Relaxed structures from a DFT study of N on O's site in amorphous In-Ga-Zn oxide (In:Ga:Zn = 4:1:1)

They can include metastable forms and reference structures, such as a clean host or a free molecule. Learned potentials proposed many of the starting structures, and made any amorphous part.

A periodic cell (Ga12In48NO101Zn12, charge -1), relaxed in HSE06:
174
Lattice="13.1759 0 0 0 13.1759 0 0 0 13.1759" pbc="T T T"
O 1.537 6.658 0.081
In 10.735 12.5 0.124
O 0.935 9.335 0.328
O 4.023 11.371 0.289
O 2.64 1.494 0.413
O 6.258 8.841 0.513
In 7.557 7.173 0.596
O 9.125 5.806 0.675
O 5.12 0.75 0.764
O 11.82 1.124 0.782
O 1.3 12.441 0.849
O 11.867 10.945 0.866
O 12.064 4.827 1.02
O 8.941 8.835 0.99
In 10.946 9.067 1.045
O 12.134 7.388 1.075
O 6.568 11.46 1.113
O 7.97 1.287 1.158
O 0.924 3.046 1.337
Ga 0.474 10.892 1.308
O 9.216 11.864 1.355
O 4.329 3.387 1.591
O 3.761 6.349 1.633
O 3.301 9.226 1.554
In 3.285 12.896 1.554
In 2.102 7.667 1.866
In 5.15 10.047 1.912
In 6.055 2.211 1.954
Ga 2.614 2.669 2.023
Zn 7.427 12.761 2.193
In 12.225 3.052 2.257
Zn 9.052 2.109 2.543
Ga 12.307 6.1 2.476
In 8.896 5.16 2.647
O 7.23 6.482 2.65
O 7.492 3.438 2.851
O 10.261 3.53 2.86
In 4.276 5.064 3.086
O 0.769 6.84 3.11
O 0.904 10.642 3.081
O 3.048 1.204 3.176
O 10.925 9.58 3.163
O 4.089 11.65 3.17
In 9.74 11.289 3.262
O 10.626 6.39 3.382
O 2.484 3.927 3.506
O 6.317 0.747 3.56
O 9.439 0.619 3.705
O 5.689 8.942 3.747
O 12.433 1.764 3.837
O 12.677 4.658 3.775
O 7.829 11.524 3.943
Ga 7.002 7.601 4.05
Zn 2.586 10.785 4.151
O 11.377 12.018 4.277
Ga 11.133 0.634 4.463
In 10.283 8.098 4.531
O 8.346 8.783 4.487
In 12.606 10.362 4.465
O 5.212 4.105 4.633
Zn 10.824 4.619 4.644
In 1.374 5.556 4.623
In 4.635 13.042 4.703
O 3.592 6.267 4.826
In 7.16 3.535 4.921
O 8.833 4.886 4.901
O 2.479 9.042 4.944
In 2.643 2.393 4.961
Zn 4.192 8.178 5.021
In 7.863 0.19 5.132
O 12.238 8.442 5.262
In 6.858 10.227 5.3
O 1.177 1.178 5.835
In 12.863 2.623 5.763
O 6.695 6.877 5.756
O 4.263 1.575 5.902
O 3.139 11.84 5.875
O 1.44 3.892 5.982
O 6.183 12.235 5.973
O 11.18 1.43 6.112
O 7.807 2.004 6.079
O 5.17 9.41 6.338
O 0.293 10.951 6.302
O 11.729 4.287 6.372
In 4.832 5.22 6.426
O 0.959 6.641 6.458
O 10.014 7.158 6.527
In 1.405 8.828 6.64
O 9.14 12.635 6.593
In 8.332 5.74 6.776
O 10.275 9.929 6.874
O 6.723 4.355 6.961
In 12.153 7.255 6.963
In 1.548 12.728 6.987
O 7.783 9.657 7.275
Zn 3.941 10.601 7.314
Zn 1.681 4.954 7.577
In 6.241 8.092 7.615
Ga 9.302 8.53 7.642
Zn 11.956 10.576 7.593
Ga 4.109 1.962 7.717
O 4.629 6.809 7.688
Ga 9.066 11.216 7.736
In 10.515 0.618 7.841
O 3.756 3.81 7.819
Zn 6.135 12.714 7.87
In 7.598 2.727 8.036
O 9.293 4.348 8.083
Ga 11.145 4.43 8.081
O 13.003 8.895 8.105
O 2.702 9.211 8.274
O 2.824 0.861 8.403
O 5.838 1.451 8.365
O 8.019 7.117 8.433
O 12.483 0.961 8.624
O 11.936 6.038 8.578
O 4.674 11.704 8.751
O 1.157 11.835 8.819
N 10.587 11.787 8.935
O 7.642 11.849 8.961
O 9.058 1.505 9.089
O 2.172 6.205 9.074
O 1.145 3.958 9.329
In 3.703 7.597 9.414
O 9.895 8.555 9.435
O 5.564 8.772 9.533
O 11.373 3.408 9.575
In 1.123 9.839 9.72
Zn 6.103 10.714 9.667
In 0.287 6.277 9.921
In 0.043 2.371 9.96
O 7.349 3.576 10.042
In 3.143 4.322 9.952
In 12.55 12.575 10.013
In 2.896 12.664 10.013
Ga 8.828 7.214 10.193
Zn 5.848 1.444 10.311
In 9.419 3.724 10.27
In 9.018 12.82 10.366
O 4.481 5.824 10.535
O 4.654 3.038 10.706
In 10.785 9.884 10.742
O 0.816 8.081 10.834
O 12.646 10.687 10.786
O 9.653 5.744 10.912
O 2.567 10.802 10.913
O 0.94 0.573 10.989
O 4.432 0.369 11.217
In 6.103 4.613 11.301
O 10.903 0.282 11.434
O 7.327 0.557 11.471
O 7.878 7.935 11.564
In 5.863 8.454 11.634
O 6.421 10.661 11.581
O 3.775 8.158 11.723
O 12.667 5.886 11.766
O 9.456 11.148 11.826
O 12.936 2.83 12.006
O 11.305 8.36 12.148
O 9.396 2.808 12.156
O 2.685 4.335 12.159
Zn 11.145 2.104 12.351
In 5.609 12.375 12.535
Ga 7.833 1.962 12.615
In 4.235 2.296 12.607
Ga 0.093 7.824 12.561
In 10.81 6.119 12.721
In 3.703 6.193 12.695
O 5.955 6.189 12.658
In 2.852 9.841 12.688
O 6.355 3.053 12.826
In 0.703 4.576 12.977
In 0.661 1.086 13.06
In 7.967 10.343 13.166
